Relaxed point defects in Tl2Te5O13 (P-1)

Each is one defect in a periodic cell, named by the atoms that it adds and removes. Nearby atoms may have rearranged, and its site needn't be the most stable one. Unless it was free, the lattice is the bulk crystal's, which may come from another functional.

O in place of one Te atom (O79Te29Tl12, charge -2), loosely relaxed in r2SCAN+rVV10:
120
Lattice="-9.1845 -8.5173 -0.2194 7.5401 0.4189 10.4964 -11.3229 8.1856 0.0465" pbc="T T T"
Te -9.625 -3.487 0.039
O -17.033 1.361 0.166
O -10.085 1.437 0.212
Te -13.989 4.865 0.223
Te -7.248 4.91 0.25
O -3.341 1.566 0.261
O -8.135 -5.44 0.466
O -12.546 2.733 0.54
O -5.755 2.941 0.667
O -12.486 -4.22 0.947
O -5.716 -4.132 1.103
O -10.163 4.154 1.144
Te -13.021 -1.886 1.184
Te -6.099 -1.759 1.259
Te -10.814 6.549 1.301
O -6.405 0.071 1.612
O -13.301 -0.112 1.712
O 0.231 0.183 1.683
O -10.677 -6.221 1.916
O -1.151 -2.213 1.883
Te -16.333 0.57 1.973
Te -9.401 0.686 2.02
O -14.583 -2.542 2.092
Te -2.652 0.778 2.101
O -15.18 2.053 2.084
O -8.29 2.212 2.117
O -7.682 -2.365 2.198
Tl -8.491 -6.422 2.448
O -11.806 -2.311 2.591
O -4.829 -2.107 2.587
Tl -12.914 1.871 2.57
Tl -6.094 1.968 2.689
O -6.383 -6.751 2.866
O -9.741 6.135 2.854
O -10.767 1.567 2.953
O -3.931 1.829 3.009
Tl -11.618 -4.513 3.115
O -9.29 -4.292 3.138
Tl -4.654 -4.27 3.239
O -13.677 3.874 3.183
Tl -9.295 3.959 3.325
O -7.01 4.131 3.325
O -15.667 -0.069 3.821
O -8.668 0.131 3.888
O -1.919 0.234 3.916
Te -8.253 -3.001 4.016
O -6.744 -4.185 4.168
Te -5.952 5.42 4.191
Te -1.707 -3.005 4.342
O -4.475 4.202 4.311
O -11.267 3.971 4.368
O -13.296 1.316 4.721
Te -11.634 -1.037 4.777
Te 1.992 -0.803 4.931
O 0.382 1.576 4.863
O -6.481 1.718 4.864
O -4.559 -5.703 5.037
O -3.588 -3.019 4.954
O -10.803 -2.728 5.047
O -9.053 2.677 5.222
O -2.13 2.821 5.219
O -8.51 5.69 5.254
O -13.34 -1.533 5.417
Te -15.001 0.842 5.386
Te -8.102 1.019 5.494
Te -1.336 1.114 5.497
O -5.048 -0.891 5.568
O 0.299 -1.222 5.657
O -6.458 -0.948 5.786
O -8.53 -4.162 5.928
Te -7.011 -5.334 6.08
O -1.568 -4.04 6.104
Te -11.319 2.948 6.14
O -6.152 4.319 6.17
Te -4.701 3.058 6.274
O -10.988 -0.174 6.354
O -4.447 0.071 6.475
O 2.706 0.089 6.488
O -6.017 -3.974 6.922
Tl -3.741 -3.831 6.974
O -10.397 4.29 7.102
O -3.639 4.384 7.12
Tl -8.149 4.52 7.193
Tl -1.352 4.586 7.162
O -9.044 -1.742 7.317
O -2.224 -1.549 7.285
O -3.474 -6.021 7.484
O -6.674 6.698 7.457
Tl -6.874 -1.88 7.748
Tl -0.042 -1.843 7.738
O -7.979 2.273 7.687
O -1.162 2.402 7.704
Tl -4.519 6.427 7.792
O -11.997 2.371 8.137
O -4.668 -2.103 8.213
Te -10.344 -0.739 8.241
Te -3.529 -0.597 8.246
O -5.23 2.491 8.151
O 1.625 2.621 8.196
O 2.179 -1.932 8.336
Te 3.373 -0.474 8.361
O -13.357 -0.065 8.412
O -2.324 6.292 8.386
O 0.287 0.19 8.57
O -6.548 0.075 8.82
Te -2.259 -6.458 8.898
O -2.824 -4.078 9.136
Te -6.792 1.909 9.133
Te 0.059 1.964 9.101
O -7.273 4.269 9.306
O -0.445 4.317 9.339
O -7.213 -2.823 9.717
O -0.408 -2.686 9.726
O -4.812 5.491 9.779
O -9.632 -1.489 10.035
Te -5.739 -4.847 10.081
O -2.845 -1.363 10.063
Te 1.098 -4.696 10.164
O 4.143 -1.208 10.151
Te -3.337 3.552 10.235

O in place of one Te atom (O79Te29Tl12, charge -4), loosely relaxed in r2SCAN+rVV10:
120
Lattice="-9.1845 -8.5173 -0.2194 7.5401 0.4189 10.4964 -11.3229 8.1856 0.0465" pbc="T T T"
Te -9.632 -3.513 0.114
O -10.092 1.489 0.131
O -16.942 1.317 0.154
Te -13.98 4.865 0.234
Te -7.213 4.949 0.234
O -3.358 1.529 0.281
O -8.087 -5.636 0.466
O -12.541 2.799 0.527
O -5.738 2.97 0.665
O -12.463 -4.252 0.981
O -5.746 -4.18 1.135
O -10.118 4.179 1.119
Te -12.962 -1.9 1.169
Te -6.099 -1.786 1.223
Te -10.797 6.548 1.334
O -6.371 0.055 1.514
O -13.213 -0.105 1.66
O 0.189 0.139 1.812
Te -9.521 0.689 1.942
O -12.453 5.924 1.919
Te -16.303 0.554 1.982
O -14.552 -2.515 2.07
O -15.165 2.056 2.077
O -8.312 2.134 2.103
O -7.692 -2.341 2.183
Te -2.658 0.731 2.174
O -1.521 2.251 2.181
Tl -8.489 -6.422 2.505
O -4.809 -2.107 2.54
O -11.791 -2.317 2.614
Tl -12.969 1.893 2.562
Tl -6.099 1.928 2.646
O -10.833 1.697 2.822
O -6.35 -6.762 2.853
O -9.718 6.093 2.872
O -3.963 1.78 3.035
O -9.269 -4.345 3.141
Tl -11.572 -4.531 3.157
O -13.71 3.897 3.24
Tl -4.681 -4.232 3.274
Tl -9.279 3.898 3.332
O -6.993 4.095 3.284
O -15.624 -0.06 3.83
O -9.023 0.086 3.835
Te -8.296 -2.919 3.993
O -1.98 0.197 3.984
O -6.756 -4.069 4.224
Te -5.933 5.375 4.177
O -4.444 4.192 4.259
Te -1.723 -2.97 4.39
O -11.259 3.979 4.367
O -13.316 1.341 4.738
Te -11.68 -1.049 4.775
O -7.041 -1.021 4.824
O 0.362 1.562 4.849
O -6.57 1.652 4.774
Te 1.999 -0.837 4.929
O -4.595 -5.684 5.017
O -3.597 -2.916 4.996
O -10.887 -2.743 5.08
O -9.112 2.566 5.186
O -8.461 5.67 5.241
O -2.136 2.787 5.279
O -13.392 -1.524 5.427
Te -8.125 0.81 5.378
Te -15.017 0.879 5.406
Te -1.361 1.064 5.575
O 0.348 -1.311 5.678
O -6.071 -1.146 5.855
O -8.498 -4.07 6.019
Te -6.997 -5.27 6.095
O -1.538 -3.994 6.121
Te -11.271 2.944 6.092
O -6.126 4.302 6.132
Te -4.67 2.97 6.285
O -11.04 -0.181 6.354
O 2.708 0.07 6.488
O -3.597 0.643 6.616
O -5.946 -4.004 6.992
Tl -3.688 -3.688 7.049
O -10.347 4.252 7.094
O -3.615 4.323 7.106
Tl -8.109 4.462 7.167
Tl -1.345 4.553 7.17
O -9.059 -1.682 7.32
O -3.438 -5.959 7.442
O -2.089 -1.473 7.412
O -6.674 6.679 7.459
Tl -6.846 -1.851 7.722
O -7.991 2.252 7.732
Tl 0.008 -1.866 7.803
O -1.109 2.374 7.754
Tl -4.52 6.406 7.773
O -4.569 -1.87 8.034
Te -10.383 -0.732 8.235
Te -3.42 -0.354 8.204
O -11.983 2.365 8.153
O -5.242 2.585 8.174
O 1.675 2.619 8.224
O 2.204 -1.968 8.335
Te 3.373 -0.487 8.353
O -13.385 -0.062 8.392
O -2.337 6.271 8.392
O 0.399 0.179 8.661
O -6.41 0.123 8.762
Te -2.259 -6.445 8.874
Te -6.78 1.915 9.148
Te 0.122 1.964 9.144
O -2.875 -4.051 9.165
O -7.269 4.277 9.325
O -0.413 4.342 9.339
O -7.191 -2.773 9.684
O -0.394 -2.793 9.771
O -4.811 5.533 9.774
O -9.633 -1.462 10.03
Te -5.695 -4.873 10.101
Te 1.102 -4.759 10.182
O 4.137 -1.212 10.154
Te -3.341 3.616 10.205
O -2.806 -1.407 10.316

O in place of one Te atom (O79Te29Tl12, charge -6), loosely relaxed in r2SCAN+rVV10:
120
Lattice="-9.1845 -8.5173 -0.2194 7.5401 0.4189 10.4964 -11.3229 8.1856 0.0465" pbc="T T T"
Te -9.671 -3.526 0.112
O -17.027 1.222 0.17
O -10.086 1.473 0.218
O -3.343 1.632 0.302
Te -14.055 4.874 0.252
Te -7.205 4.843 0.357
O -8.166 -5.696 0.469
O -12.549 2.725 0.529
O -5.791 2.912 0.789
O -12.507 -4.187 0.985
Te -13.008 -1.903 1.146
Te -6.061 -1.862 1.144
O -6.138 0.014 1.115
O -5.882 -4.325 1.188
O -10.207 4.149 1.23
Te -10.846 6.545 1.371
O -13.284 -0.103 1.657
O 0.2 0.158 1.796
O -1.199 -2.21 1.9
O -10.677 -6.178 1.982
Te -16.313 0.513 1.989
Te -9.526 0.677 2.046
O -15.187 2.031 2.042
O -14.573 -2.497 2.104
Te -2.674 0.844 2.123
O -8.298 2.108 2.182
O -7.6 -2.195 2.299
O -4.656 -2.243 2.335
Tl -8.482 -6.4 2.523
O -11.803 -2.277 2.579
Tl -12.984 1.867 2.565
Tl -6.11 1.581 2.751
O -6.35 -6.81 2.884
O -10.852 1.674 2.904
O -9.771 6.117 2.923
O -3.931 1.917 3.007
O -9.223 -4.231 3.141
Tl -11.591 -4.461 3.183
Tl -4.68 -4.296 3.233
O -13.699 3.867 3.267
O -7.024 4.142 3.332
Tl -9.236 3.915 3.399
O -15.609 -0.076 3.829
O -5.808 -0.339 3.868
O -8.989 0.127 3.941
O -1.989 0.242 3.958
Te -8.204 -2.923 4.061
O -6.697 -4.106 4.22
Te -5.962 5.421 4.206
O -4.467 4.249 4.313
Te -1.781 -2.946 4.404
O -11.229 3.992 4.38
O -13.299 1.293 4.735
Te -11.688 -1.05 4.814
O 0.359 1.556 4.827
Te 1.984 -0.856 4.917
O -6.692 -0.719 4.918
O -4.555 -5.722 5.005
O -3.649 -2.907 4.952
O -10.9 -2.762 5.041
O -6.772 1.974 4.967
O -9.262 2.57 5.336
O -2.117 2.822 5.269
O -8.484 5.653 5.272
O -13.414 -1.544 5.432
Te -14.994 0.846 5.419
Te -8.092 0.808 5.531
Te -1.383 1.081 5.547
O 0.335 -1.319 5.648
O -8.49 -4.186 5.965
Te -11.218 2.927 6.041
Te -6.981 -5.355 6.12
O -1.552 -3.949 6.107
O -6.096 4.408 6.229
Te -4.688 3.028 6.299
O -11.136 -0.246 6.438
O 2.683 0.064 6.491
O -3.651 0.654 6.558
O -5.889 -4.13 6.984
Tl -3.675 -3.763 7.027
O -10.365 4.23 7.134
O -3.573 4.339 7.105
Tl -8.12 4.413 7.204
Tl -1.319 4.552 7.228
O -2.017 -1.369 7.307
O -3.356 -6.002 7.402
O -9.375 -2.02 7.383
Tl -6.836 -1.726 7.383
O -6.709 6.713 7.483
O -7.884 2.166 7.742
Tl -0.01 -1.891 7.799
O -1.147 2.359 7.798
Tl -4.577 6.382 7.788
O -4.479 -1.888 7.893
Te -3.413 -0.346 8.143
O 1.637 2.628 8.244
O -5.204 2.714 8.22
O 2.171 -1.979 8.333
O -11.941 2.292 8.274
Te -10.484 -0.894 8.363
Te 3.308 -0.474 8.355
O -13.422 -0.103 8.466
O 0.441 0.175 8.565
O -2.53 6.195 8.641
O -6.044 0.197 8.807
Te -2.258 -6.476 8.912
O -2.887 -4.066 9.162
Te -6.666 1.896 9.193
Te 0.1 1.921 9.167
O -7.373 4.275 9.373
O -0.469 4.227 9.489
O -7.208 -2.883 9.807
O -0.427 -2.835 9.779
O -4.895 5.501 9.8
Te -5.825 -4.792 10.131
O -9.633 -1.55 10.098
Te 1.036 -4.851 10.18
O 4.079 -1.205 10.161
O -2.813 -1.413 10.293
Te -3.33 3.598 10.263

O in place of one Te atom (O79Te29Tl12, charge +3, atomic moments summing to 0.9 μB), loosely relaxed in r2SCAN+rVV10:
120
Lattice="-9.1845 -8.5173 -0.2194 7.5401 0.4189 10.4964 -11.3229 8.1856 0.0465" pbc="T T T"
Te -9.596 -3.507 -0.054
Te -7.165 4.817 0.122
O -17.443 1.339 0.226
O -10.205 1.473 0.151
Te -14.048 4.829 0.292
O -8.393 -5.184 0.484
O -12.68 2.732 0.474
O -3.238 1.424 0.587
O -5.713 2.831 0.665
O -5.836 -4.143 0.975
O -12.422 -4.293 1.052
Te -13.06 -1.867 1.203
Te -6.125 -1.751 1.162
O -10.274 4.184 1.154
Te -10.689 6.565 1.386
O -13.44 -0.078 1.617
O -6.286 0.066 1.565
O 0.35 0.132 1.949
Te -16.526 0.606 1.925
O -15.316 2.066 1.929
O -14.627 -2.577 2.033
Te -9.567 0.707 1.958
O -8.359 2.163 2.037
O -7.694 -2.34 2.193
O -0.97 -2.299 2.207
O -4.802 -2.215 2.406
Te -2.787 0.77 2.497
Tl -13.046 1.878 2.542
O -1.525 2.192 2.547
O -11.861 -2.218 2.631
Tl -8.575 -6.395 2.685
Tl -6.179 1.944 2.689
O -9.509 6.087 2.791
O -6.456 -6.596 2.928
O -10.861 1.714 2.878
Tl -4.865 -4.367 3.099
Tl -11.625 -4.41 3.238
O -9.335 -4.27 3.159
O -2.552 -4.244 3.242
O -4.035 1.944 3.221
Tl -9.309 3.877 3.262
O -7.006 4.083 3.326
O -15.753 0.008 3.743
O -8.854 0.133 3.842
Te -8.248 -2.946 3.983
Te -1.514 -2.879 4.049
O -6.833 -4.22 4.158
Te -6.042 5.466 4.158
O -11.374 4.088 4.292
O -4.459 4.351 4.401
O -2.272 0.217 4.477
O -13.344 1.34 4.679
Te -11.605 -0.97 4.802
Te 1.985 -0.833 4.844
O -6.536 1.533 4.816
O -4.385 -2.678 4.944
O -5.038 -1.514 4.937
O -10.812 -2.69 5.034
O -4.493 -5.646 5.085
O -8.432 5.698 5.135
O -9.086 2.704 5.204
Te -15.031 0.787 5.325
O 0.127 1.391 5.342
O -6.324 -1.564 5.431
O 0.323 -1.483 5.448
Te -8.219 1.001 5.42
O -13.31 -1.37 5.51
O -2.243 2.908 5.507
O -8.547 -4.148 6.037
Te -1.632 1.158 5.973
O -1.761 -3.949 6.135
O -6.23 4.412 6.114
Te -7.121 -5.398 6.151
Te -11.615 2.96 6.211
Te -4.703 3.217 6.205
O -10.845 -0.108 6.35
O 2.618 0.002 6.46
Tl -3.8 -4.263 6.902
O -3.483 1.04 6.941
O -6.006 -4.122 7.043
Tl -8.278 4.366 6.956
O -1.75 -0.606 7.088
O -10.538 4.223 7.09
O -3.66 4.504 7.138
Tl -1.381 4.569 7.139
O -8.714 -1.51 7.291
O -4.203 -2.121 7.416
O -6.562 6.793 7.437
Tl 0.092 -1.807 7.6
O -3.538 -6.355 7.654
Tl -6.6 -1.985 7.711
O -1.134 2.074 7.713
O -7.904 2.251 7.692
Tl -4.436 6.514 7.86
O -0.799 -5.832 8.081
O -11.327 -2.175 8.087
Te -3.568 -0.518 8.062
O 2.269 -2.118 8.183
Te -10.151 -0.693 8.22
O 1.63 2.507 8.217
O -5.21 2.787 8.222
Te 3.357 -0.551 8.292
O -5.366 -0.106 8.553
O -13.169 -0.181 8.79
O 0.614 0.03 8.786
Te -2.273 -6.584 9.054
O -2.949 -4.082 9.156
Te 0.145 1.785 9.168
Te -6.701 2.199 9.155
O -0.416 4.222 9.217
O -7.326 4.056 9.432
O -0.469 -2.683 9.525
O -7.087 -2.923 9.638
O -2.818 -1.041 9.685
O -4.879 5.545 9.878
O -9.509 -1.545 9.991
Te 0.905 -4.684 10.092
O 3.987 -1.362 10.128
Te -5.617 -5.015 10.242
Te -3.414 3.605 10.205

O in place of one Te atom (O79Te29Tl12, charge +1, atomic moments summing to 0.9 μB), loosely relaxed in r2SCAN+rVV10:
120
Lattice="-9.1845 -8.5173 -0.2194 7.5401 0.4189 10.4964 -11.3229 8.1856 0.0465" pbc="T T T"
Te -9.708 -3.428 -0.057
Te -7.204 4.823 0.132
O -17.071 1.275 0.173
O -10.183 1.487 0.175
Te -14.097 4.718 0.183
O -8.201 -5.572 0.516
O -3.295 1.449 0.487
O -12.619 2.765 0.545
O -5.764 2.844 0.649
O -12.484 -4.287 0.998
O -5.773 -4.184 0.998
Te -13.037 -1.873 1.208
Te -6.139 -1.799 1.181
O -10.2 4.193 1.151
Te -10.663 6.536 1.409
O -6.32 0.023 1.581
O -13.281 -0.075 1.663
O 0.375 0.079 2.024
Te -16.406 0.573 1.967
Te -9.549 0.696 1.975
O -15.216 2.05 2.018
O -14.617 -2.523 2.063
O -8.336 2.145 2.051
O -7.708 -2.385 2.195
O -12.257 5.844 2.254
Te -2.743 0.752 2.38
O -1.504 2.191 2.39
O -4.841 -2.22 2.465
O -11.799 -2.284 2.586
Tl -13.002 1.918 2.603
Tl -8.533 -6.42 2.657
Tl -6.154 1.916 2.675
O -9.468 6.055 2.806
O -6.372 -6.601 2.885
O -10.825 1.717 2.915
Tl -4.842 -4.378 3.122
Tl -11.632 -4.471 3.159
O -9.329 -4.325 3.199
O -3.998 1.9 3.156
O -2.541 -4.211 3.277
Tl -9.29 3.859 3.302
O -6.989 4.079 3.327
O -15.685 0.026 3.828
O -8.849 0.114 3.84
Te -8.271 -2.975 3.997
Te -1.487 -2.845 4.054
O -6.83 -4.226 4.185
Te -6.049 5.461 4.186
O -2.122 0.181 4.283
O -11.371 4.099 4.306
O -4.451 4.373 4.374
Te -11.634 -0.975 4.825
O -13.33 1.392 4.761
O -6.523 1.509 4.798
Te 1.992 -0.85 4.904
O -4.331 -2.668 5.013
O -4.998 -1.498 4.998
O -4.497 -5.571 5.124
O -10.802 -2.665 5.059
O -9.068 2.675 5.214
O -8.43 5.678 5.2
O 0.111 1.413 5.305
O -6.308 -1.578 5.387
Te -15.03 0.87 5.405
Te -8.199 0.983 5.43
O -2.248 2.914 5.386
O 0.328 -1.485 5.499
O -13.332 -1.387 5.537
Te -1.678 1.133 5.855
O -8.558 -4.134 6.026
O -6.214 4.412 6.125
Te -7.097 -5.346 6.156
O -1.74 -3.867 6.189
Te -4.683 3.188 6.177
Te -11.626 2.993 6.253
O -10.889 -0.088 6.356
O 2.622 0.027 6.494
O -3.528 0.955 6.512
Tl -3.814 -4.033 6.975
O -6.035 -4.024 7.061
O -1.727 -0.495 7.094
O -10.509 4.23 7.113
Tl -8.234 4.384 7.069
O -3.657 4.477 7.129
Tl -1.407 4.556 7.121
O -8.809 -1.563 7.304
O -6.611 6.772 7.466
O -3.57 -6.212 7.625
O -4.296 -1.802 7.574
O -1.199 2.129 7.634
O -7.865 2.158 7.585
Tl -6.668 -1.871 7.728
Tl 0.01 -1.828 7.667
Tl -4.481 6.508 7.883
O -0.827 -5.81 8.081
O -11.389 -2.178 8.096
O 2.215 -2.082 8.212
Te -10.217 -0.703 8.233
Te -3.576 -0.18 8.191
O 1.581 2.53 8.209
O -5.142 2.677 8.205
Te 3.333 -0.551 8.346
O -5.877 0.139 8.321
O -13.261 -0.116 8.745
O 0.552 0.044 8.821
Te -2.335 -6.508 9.047
Te -6.65 1.913 9.018
O -3.017 -4.084 9.136
Te 0.056 1.811 9.117
O -0.452 4.241 9.214
O -7.268 4.048 9.273
O -7.146 -2.913 9.633
O -0.502 -2.811 9.555
O -2.816 -1.328 9.889
O -4.879 5.538 9.872
O -9.561 -1.539 10.006
Te 0.975 -4.812 10.145
O 3.97 -1.391 10.135
Te -5.686 -4.987 10.175
Te -3.406 3.618 10.225

O in place of one Te atom (O79Te29Tl12, charge -1, atomic moments summing to 0.9 μB), loosely relaxed in r2SCAN+rVV10:
120
Lattice="-9.1845 -8.5173 -0.2194 7.5401 0.4189 10.4964 -11.3229 8.1856 0.0465" pbc="T T T"
Te -9.545 -3.565 0.083
O -17.086 1.38 0.185
O -10.11 1.421 0.198
Te -13.963 4.855 0.229
Te -7.247 4.895 0.234
O -3.349 1.558 0.275
O -8.153 -5.354 0.48
O -12.559 2.741 0.537
O -5.764 2.922 0.657
O -12.503 -4.226 0.964
O -5.698 -4.109 1.097
O -10.155 4.152 1.116
Te -13.048 -1.892 1.205
Te -6.104 -1.74 1.28
Te -10.801 6.552 1.292
O -13.335 -0.114 1.719
O -6.458 0.069 1.674
O 0.255 0.192 1.663
O -10.678 -6.219 1.908
O -1.139 -2.215 1.872
Te -16.358 0.588 1.981
Te -9.428 0.693 2.02
O -14.611 -2.555 2.094
Te -2.655 0.776 2.102
O -15.2 2.067 2.094
O -8.309 2.211 2.117
O -7.699 -2.392 2.175
Tl -8.506 -6.435 2.469
O -11.835 -2.316 2.611
O -4.857 -2.094 2.63
Tl -12.94 1.879 2.569
Tl -6.102 1.989 2.684
O -9.736 6.132 2.848
O -6.399 -6.722 2.882
O -10.785 1.615 2.933
O -3.936 1.815 3.024
Tl -11.629 -4.518 3.12
O -9.304 -4.301 3.136
O -13.708 3.894 3.218
Tl -4.673 -4.258 3.26
Tl -9.332 3.955 3.301
O -7.034 4.125 3.333
O -15.689 -0.055 3.827
O -8.737 0.135 3.903
O -1.895 0.247 3.913
Te -8.266 -3.003 4.004
O -6.764 -4.195 4.165
Te -5.98 5.413 4.198
O -4.492 4.192 4.318
Te -1.725 -2.983 4.366
O -11.287 4.003 4.387
O -13.302 1.323 4.718
Te -11.623 -1.034 4.772
Te 2 -0.802 4.939
O 0.384 1.592 4.899
O -6.505 1.684 4.853
O -3.609 -2.98 5.01
O -10.797 -2.726 5.04
O -4.543 -5.689 5.078
O -9.082 2.685 5.217
O -2.134 2.826 5.234
O -8.507 5.69 5.263
O -13.327 -1.513 5.433
O -5.063 -0.794 5.353
Te -15 0.834 5.388
Te -8.148 1.039 5.485
Te -1.336 1.112 5.511
O -6.394 -1.093 5.609
O 0.301 -1.214 5.66
O -8.549 -4.161 5.927
Te -7.038 -5.332 6.087
O -1.579 -4.017 6.129
Te -11.33 2.97 6.152
O -6.176 4.3 6.153
O -10.938 -0.157 6.331
O -4.526 0.051 6.254
Te -4.709 3.065 6.251
O 2.706 0.08 6.503
O -6.048 -3.946 6.922
Tl -3.759 -3.93 6.965
O -10.396 4.304 7.113
O -3.659 4.381 7.113
Tl -1.375 4.544 7.135
Tl -8.142 4.535 7.208
O -8.956 -1.693 7.265
O -2.166 -1.491 7.329
O -3.467 -6.061 7.533
O -6.653 6.696 7.461
Tl 0.013 -1.824 7.745
O -8.008 2.281 7.684
O -1.168 2.368 7.715
Tl -6.844 -1.888 7.758
Tl -4.49 6.442 7.8
O -11.45 -2.228 8.105
O -5.238 2.457 8.122
O -4.635 -2.115 8.175
Te -10.29 -0.738 8.209
O -11.984 2.386 8.164
O 1.619 2.621 8.196
O 2.209 -1.935 8.367
Te -3.447 -0.674 8.399
Te 3.404 -0.474 8.375
O -13.286 -0.074 8.443
O 0.311 0.184 8.628
O -6.557 0.062 8.75
Te -2.225 -6.478 8.935
Te -6.799 1.902 9.103
Te 0.06 1.969 9.12
O -2.789 -4.08 9.163
O -7.244 4.239 9.309
O -0.428 4.312 9.307
O -7.192 -2.851 9.729
O -0.378 -2.664 9.74
O -4.789 5.479 9.773
O -9.596 -1.498 9.999
Te -5.74 -4.85 10.089
O -2.809 -1.354 10.094
O 4.178 -1.215 10.149
Te 1.112 -4.662 10.161
Te -3.349 3.547 10.22

O in place of one Te atom (O79Te29Tl12, charge -3, atomic moments summing to 0.9 μB), loosely relaxed in r2SCAN+rVV10:
120
Lattice="-9.1845 -8.5173 -0.2194 7.5401 0.4189 10.4964 -11.3229 8.1856 0.0465" pbc="T T T"
Te -9.652 -3.504 0.105
O -16.934 1.329 0.147
O -10.089 1.482 0.171
Te -13.955 4.859 0.239
Te -7.215 4.928 0.241
O -3.374 1.521 0.295
O -8.091 -5.632 0.479
O -12.541 2.793 0.531
O -5.757 2.951 0.675
O -12.479 -4.258 0.981
O -5.742 -4.171 1.139
O -10.119 4.191 1.096
Te -12.967 -1.904 1.187
Te -6.132 -1.785 1.25
Te -10.807 6.561 1.297
O -6.461 0.04 1.59
O -13.194 -0.101 1.655
O 0.124 0.143 1.765
O -12.46 5.918 1.877
Te -16.29 0.553 1.969
Te -9.498 0.705 1.982
O -14.561 -2.511 2.088
O -15.155 2.059 2.068
O -8.315 2.175 2.121
O -7.734 -2.396 2.166
Te -2.678 0.725 2.173
O -1.536 2.244 2.195
Tl -8.49 -6.458 2.488
O -11.801 -2.336 2.63
O -4.86 -2.107 2.585
Tl -12.956 1.891 2.575
Tl -6.12 1.936 2.676
O -6.348 -6.779 2.841
O -9.739 6.132 2.849
O -10.814 1.706 2.873
O -3.98 1.778 3.045
Tl -11.62 -4.557 3.142
O -9.316 -4.35 3.137
O -13.699 3.9 3.236
Tl -4.674 -4.246 3.271
Tl -9.31 3.951 3.3
O -7.008 4.104 3.312
O -15.602 -0.051 3.82
O -8.936 0.135 3.885
Te -8.305 -3.004 3.976
O -1.996 0.191 3.986
O -6.776 -4.158 4.19
Te -5.946 5.389 4.192
O -4.46 4.194 4.274
Te -1.728 -2.964 4.39
O -11.258 4.006 4.392
O -6.883 -1.085 4.797
Te -11.636 -1.045 4.771
O -13.3 1.358 4.755
O -6.549 1.583 4.825
O 0.349 1.566 4.832
O -4.586 -5.679 5.032
O -3.599 -2.928 5.008
Te 1.994 -0.807 4.95
O -10.814 -2.73 5.065
O -9.077 2.659 5.195
O -8.468 5.697 5.238
O -2.143 2.789 5.285
O -13.339 -1.52 5.439
Te -15.006 0.878 5.403
Te -8.198 0.966 5.45
Te -1.373 1.056 5.568
O -6.01 -1.55 5.675
O 0.344 -1.285 5.7
O -8.52 -4.117 5.985
Te -7.006 -5.302 6.112
O -1.554 -3.982 6.134
Te -11.306 2.984 6.142
O -6.142 4.301 6.125
O -10.962 -0.165 6.334
Te -4.676 2.996 6.273
O 2.714 0.086 6.506
O -3.638 0.602 6.573
O -5.983 -3.989 6.992
Tl -3.706 -3.725 7.05
O -10.363 4.291 7.122
O -3.621 4.347 7.095
Tl -1.363 4.509 7.145
Tl -8.113 4.535 7.178
O -8.954 -1.634 7.288
O -2.103 -1.471 7.415
O -3.459 -5.987 7.46
O -6.661 6.685 7.467
O -8 2.317 7.688
Tl -6.822 -1.849 7.777
Tl 0.001 -1.841 7.824
O -1.136 2.347 7.778
Tl -4.491 6.43 7.781
O -4.592 -1.883 8.014
O -0.685 -5.784 8.104
Te -10.315 -0.729 8.215
Te -3.441 -0.353 8.179
O -5.238 2.618 8.172
O 1.654 2.618 8.227
O -2.27 6.28 8.336
O 2.214 -1.946 8.36
Te 3.395 -0.474 8.374
O -13.327 -0.056 8.406
O -6.425 0.185 8.554
O 0.405 0.177 8.707
Te -2.265 -6.446 8.888
Te -6.789 1.949 9.1
O -2.894 -4.057 9.159
Te 0.107 1.964 9.166
O -7.255 4.257 9.326
O -0.392 4.342 9.321
O -7.171 -2.797 9.734
O -0.408 -2.79 9.775
O -4.791 5.511 9.756
O -9.591 -1.469 10.004
Te -5.717 -4.882 10.108
Te 1.098 -4.748 10.193
O 4.168 -1.217 10.154
Te -3.342 3.598 10.201
O -2.836 -1.405 10.299
